Relaxed structures: P-6m2 NbN(10-10) on Cmcm LaRh(111)

8 cells of NbN(10-10) on 2 of LaRh(111), with [0001] along [10-1]; the film is strained by +0.7% and −0.9% in the plane and +0.1% along its normal. The learned potential PET-MAD placed the film on the substrate, for up to three pairs of terminations. DFT then relaxed up to 6 Å on each side of the interface, with the rest of the substrate held and the rest of the film rigid, and the same atoms of each slab alone.

The interface (20 La, 40 N, 40 Nb and 20 Rh atoms), relaxed in r2SCAN+rVV10:
120
Lattice="5.7027 0 0 -2.7581 11.8605 0 0 0 38.4" pbc="T T F"
La 2.626 1.397 7.028
La 1.247 7.328 7.028
Rh 5.138 1.914 7.315
Rh 3.759 7.844 7.315
La 4.197 4.77 7.66
La 2.818 10.701 7.66
Rh 1.278 4.326 7.849
Rh -0.101 10.256 7.849
Rh 3.119 2.619 9.539
Rh 1.74 8.55 9.539
La 0.304 2.173 9.879
La -1.075 8.104 9.879
La 1.799 5.538 10.338
La 0.42 11.468 10.338
Rh -1.065 5.028 10.511
Rh -2.444 10.958 10.511
Rh 0.55 3.402 12.317
Rh -0.829 9.333 12.317
La 3.401 2.841 12.456
La 2.022 8.772 12.456
La 0.55 0.35 13.073
La -0.829 6.28 13.073
Rh 2.022 5.719 13.212
Rh 0.643 11.649 13.212
Rh 2.1 9.975 15.085
La 0.584 3.534 15.188
Rh 3.402 4.015 15.168
La -0.803 9.526 15.178
La 3.472 1.015 15.658
Rh -0.822 6.456 15.819
La 2.043 6.943 15.842
Rh 0.567 0.493 16.104
La 4.559 4.604 18.263
La 1.975 10.69 18.265
La 1.891 2.024 18.387
La -0.9 8.112 18.371
Rh 4.811 1.802 18.647
Rh -0.919 10.924 18.63
Rh 1.771 4.968 18.789
Rh 1.947 7.686 18.808
N 4.676 1.908 20.694
N -1.013 4.881 20.721
N -0.966 7.845 20.746
N -0.941 10.814 20.695
N 1.909 10.803 20.733
N 1.837 1.918 20.76
N 1.846 4.87 20.782
N 1.88 7.854 20.799
Nb 0.396 0.428 21.395
Nb 3.25 0.425 21.399
Nb 0.413 3.4 21.407
Nb 3.262 3.399 21.424
Nb 0.435 6.358 21.413
Nb 3.291 6.361 21.412
Nb 0.474 9.336 21.419
Nb 3.315 9.331 21.418
N 1.82 0.429 23.115
N 4.673 0.435 23.113
N 1.839 3.396 23.129
N 4.692 3.393 23.119
N -0.986 6.361 23.126
N 1.863 6.361 23.124
N -0.96 9.334 23.122
N 1.891 9.332 23.13
Nb 0.404 1.912 23.97
Nb 3.255 1.912 23.972
Nb 0.426 4.878 23.974
Nb 3.279 4.878 23.975
Nb 0.451 7.846 23.974
Nb 3.304 7.847 23.974
Nb -2.376 10.814 23.972
Nb 0.475 10.814 23.972
N 1.829 1.915 25.678
N 4.681 1.915 25.678
N -0.999 4.88 25.678
N 1.853 4.88 25.678
N -0.975 7.845 25.678
N 1.876 7.845 25.678
N -0.952 10.81 25.678
N 1.899 10.81 25.678
Nb 0.392 0.432 26.53
Nb 3.243 0.432 26.53
Nb 0.415 3.398 26.53
Nb 3.267 3.398 26.53
Nb 0.439 6.363 26.53
Nb 3.29 6.363 26.53
Nb 0.462 9.328 26.53
Nb 3.313 9.328 26.53
N 1.815 0.432 28.235
N 4.667 0.432 28.235
N 1.838 3.397 28.235
N 4.69 3.397 28.235
N -0.99 6.362 28.235
N 1.862 6.362 28.235
N -0.966 9.327 28.235
N 1.885 9.327 28.235
Nb 0.403 1.914 29.095
Nb 3.254 1.914 29.095
Nb 0.426 4.88 29.095
Nb 3.277 4.88 29.095
Nb 0.449 7.845 29.095
Nb 3.301 7.845 29.095
Nb -2.379 10.81 29.095
Nb 0.473 10.81 29.095
N 1.827 1.913 30.782
N 4.678 1.913 30.782
N -1.001 4.878 30.782
N 1.851 4.878 30.782
N -0.978 7.843 30.782
N 1.874 7.843 30.782
N -0.954 10.808 30.782
N 1.897 10.808 30.782
Nb 0.392 0.431 31.621
Nb 3.243 0.431 31.621
Nb 0.415 3.397 31.621
Nb 3.267 3.397 31.621
Nb 0.439 6.362 31.621
Nb 3.29 6.362 31.621
Nb 0.462 9.327 31.621
Nb 3.313 9.327 31.621

The slab of Cmcm LaRh(111) alone (20 La and 20 Rh atoms), relaxed in r2SCAN+rVV10:
40
Lattice="5.7027 0 0 -2.7581 11.8605 0 0 0 25.6" pbc="T T F"
La 2.626 1.397 7.05
La 1.247 7.328 7.05
Rh 5.138 1.914 7.336
Rh 3.759 7.844 7.336
La 4.197 4.77 7.682
La 2.818 10.701 7.682
Rh 1.278 4.326 7.87
Rh -0.101 10.256 7.87
Rh 3.119 2.619 9.56
Rh 1.74 8.55 9.56
La 0.304 2.173 9.901
La -1.075 8.104 9.901
La 1.799 5.538 10.36
La 0.42 11.468 10.36
Rh -1.065 5.028 10.532
Rh -2.444 10.958 10.532
Rh 0.55 3.402 12.338
Rh -0.829 9.333 12.338
La 3.401 2.841 12.477
La 2.022 8.772 12.477
La 0.55 0.35 13.094
La -0.829 6.28 13.094
Rh 2.022 5.719 13.233
Rh 0.643 11.649 13.233
Rh 3.541 4.162 15.099
Rh 2.162 10.092 15.1
La 0.69 3.598 15.33
La -0.69 9.528 15.33
La 3.539 1.088 15.779
La 2.16 7.018 15.78
Rh 0.671 0.599 16.167
Rh -0.708 6.528 16.166
Rh 1.027 4.861 17.835
Rh -0.353 10.791 17.835
La 3.839 4.307 17.991
La 2.455 10.239 17.991
Rh 4.189 1.224 18.414
Rh 2.81 7.152 18.417
La 1.005 1.824 18.698
La -0.38 7.754 18.698

The strained slab of P-6m2 NbN(10-10) alone (40 N and 40 Nb atoms), relaxed in r2SCAN+rVV10:
80
Lattice="5.7027 0 0 -2.7581 11.8605 0 0 0 24" pbc="T T F"
N 1.774 1.877 6.585
N 4.626 1.877 6.585
N -1.054 4.842 6.585
N 1.798 4.842 6.585
N -1.031 7.807 6.585
N 1.821 7.807 6.585
N -1.007 10.772 6.585
N 1.844 10.772 6.585
Nb 0.337 0.394 7.18
Nb 3.188 0.394 7.18
Nb 0.36 3.36 7.18
Nb 3.211 3.359 7.18
Nb 0.383 6.325 7.18
Nb 3.235 6.325 7.18
Nb 0.407 9.29 7.18
Nb 3.258 9.29 7.18
N 1.763 0.394 8.943
N 4.614 0.394 8.943
N 1.786 3.359 8.943
N 4.638 3.359 8.943
N -1.042 6.325 8.943
N 1.809 6.325 8.943
N -1.019 9.29 8.943
N 1.833 9.29 8.943
Nb 0.349 1.877 9.786
Nb 3.2 1.877 9.786
Nb 0.372 4.842 9.786
Nb 3.223 4.842 9.786
Nb 0.395 7.807 9.786
Nb 3.247 7.807 9.786
Nb -2.433 10.772 9.786
Nb 0.419 10.772 9.786
N 1.774 1.877 11.5
N 4.626 1.877 11.5
N -1.054 4.842 11.5
N 1.798 4.842 11.5
N -1.03 7.807 11.5
N 1.821 7.807 11.5
N -1.007 10.772 11.5
N 1.844 10.772 11.5
Nb 0.337 0.394 12.352
Nb 3.188 0.394 12.352
Nb 0.36 3.36 12.352
Nb 3.212 3.36 12.352
Nb 0.384 6.325 12.352
Nb 3.235 6.325 12.352
Nb 0.407 9.29 12.352
Nb 3.258 9.29 12.352
N 1.76 0.394 14.057
N 4.612 0.394 14.057
N 1.784 3.359 14.057
N 4.635 3.359 14.057
N -1.044 6.324 14.057
N 1.807 6.324 14.057
N -1.021 9.289 14.057
N 1.83 9.289 14.057
Nb 0.348 1.876 14.917
Nb 3.199 1.876 14.917
Nb 0.371 4.841 14.917
Nb 3.223 4.841 14.917
Nb 0.394 7.807 14.917
Nb 3.246 7.807 14.917
Nb -2.434 10.772 14.917
Nb 0.418 10.772 14.917
N 1.772 1.875 16.604
N 4.624 1.875 16.604
N -1.056 4.84 16.604
N 1.796 4.84 16.604
N -1.033 7.805 16.604
N 1.819 7.805 16.604
N -1.009 10.77 16.604
N 1.842 10.77 16.604
Nb 0.337 0.394 17.443
Nb 3.188 0.394 17.443
Nb 0.36 3.359 17.443
Nb 3.212 3.359 17.443
Nb 0.384 6.324 17.443
Nb 3.235 6.324 17.443
Nb 0.407 9.289 17.443
Nb 3.258 9.289 17.443
